Relaxed structures from a DFT study of the etch step (*C)3SiH + I(g) → (*C)3Si• + HI(g) (I• taking H) on 4H-SiC(0001), with one H on each top Si atom

They can include metastable forms, forms that only their symmetry keeps from distorting, and reference structures, such as a clean host or a free molecule. Many lattices were held, and may come from another functional. Learned potentials proposed many of the starting structures, and made any amorphous part.

A slab (48 C, 24 H, 1 I and 48 Si atoms, net moment 1 μB), relaxed in r2SCAN+rVV10 with the first 36 atoms held:
121
Lattice="10.6518 0 0 -5.3259 9.2248 0 0 0 27.5" pbc="T T F"
H 0 0 6
H 5.326 0 6
H 2.663 1.537 6
H 7.989 1.537 6
H 0 3.075 6
H 5.326 3.075 6
H -2.663 4.612 6
H 2.663 4.612 6
H 0 6.15 6
H 5.326 6.15 6
H -2.663 7.687 6
H 2.663 7.687 6
C 0 0 7.098
C 5.326 0 7.098
C 2.663 1.537 7.098
C 7.989 1.537 7.098
C 0 3.075 7.098
C 5.326 3.075 7.098
C -2.663 4.612 7.098
C 2.663 4.612 7.098
C 0 6.15 7.098
C 5.326 6.15 7.098
C -2.663 7.687 7.098
C 2.663 7.687 7.098
Si 3.551 0 7.729
Si 8.877 0 7.729
Si 0.888 1.537 7.729
Si 6.214 1.537 7.729
Si -1.775 3.075 7.729
Si 3.551 3.075 7.729
Si 0.888 4.612 7.729
Si 6.213 4.612 7.729
Si -1.775 6.15 7.729
Si 3.551 6.15 7.729
Si -4.438 7.687 7.729
Si 0.888 7.687 7.729
C 3.551 0 9.615
C 8.877 0 9.615
C 0.888 1.537 9.615
C 6.214 1.537 9.615
C -1.775 3.075 9.615
C 3.55 3.075 9.615
C 0.888 4.612 9.615
C 6.213 4.612 9.615
C -1.775 6.15 9.615
C 3.55 6.15 9.615
C -4.438 7.687 9.615
C 0.888 7.687 9.615
Si 0 0 10.244
Si 5.326 0 10.244
Si 2.663 1.537 10.244
Si 7.989 1.537 10.243
Si 0 3.075 10.243
Si 5.325 3.075 10.243
Si -2.663 4.612 10.242
Si 2.663 4.612 10.244
Si 0 6.15 10.243
Si 5.325 6.15 10.243
Si -2.663 7.688 10.243
Si 2.663 7.687 10.244
C 0 0 12.126
C 5.326 0 12.126
C 2.663 1.537 12.125
C 7.989 1.537 12.125
C 0.001 3.074 12.125
C 5.325 3.075 12.125
C -2.663 4.612 12.126
C 2.663 4.612 12.126
C 5.325 6.15 12.125
C 0.001 6.151 12.125
C -2.663 7.688 12.125
C 2.663 7.687 12.125
Si 1.775 0.001 12.761
Si 7.101 -0.001 12.761
Si -0.887 1.537 12.761
Si 4.438 1.537 12.761
Si 1.776 3.075 12.762
Si 7.099 3.072 12.754
Si -0.885 4.612 12.754
Si 4.437 4.612 12.761
Si 1.776 6.15 12.762
Si -3.552 6.153 12.754
Si -0.887 7.688 12.761
Si 4.438 7.688 12.761
C 7.098 3.071 14.65
C -0.882 4.612 14.649
C -3.553 6.154 14.65
C 1.775 0 14.652
C 7.101 0 14.652
C -0.888 1.537 14.652
C 4.438 1.537 14.651
C 1.775 3.075 14.652
C 4.438 4.612 14.651
C 1.775 6.15 14.652
C -0.888 7.688 14.651
C 4.438 7.688 14.651
Si -2.663 4.612 15.212
Si 0 -0.001 15.272
Si 5.326 0.001 15.272
Si 2.663 1.537 15.272
Si 7.991 1.534 15.274
Si 0.002 3.071 15.274
Si 5.321 3.075 15.274
Si 2.662 4.612 15.273
Si 0.002 6.153 15.274
Si 5.321 6.15 15.274
Si -2.661 7.691 15.274
Si 2.663 7.687 15.272
H 0 0 16.761
H 5.326 0 16.761
H 2.663 1.537 16.761
H 7.987 1.54 16.762
H -0.002 3.078 16.762
H 5.327 3.073 16.761
H -2.663 4.612 16.761
H 2.663 4.612 16.761
H -0.002 6.147 16.762
H 5.327 6.151 16.761
H -2.665 7.685 16.762
H 2.663 7.688 16.761
I 7.821 4.622 18.911
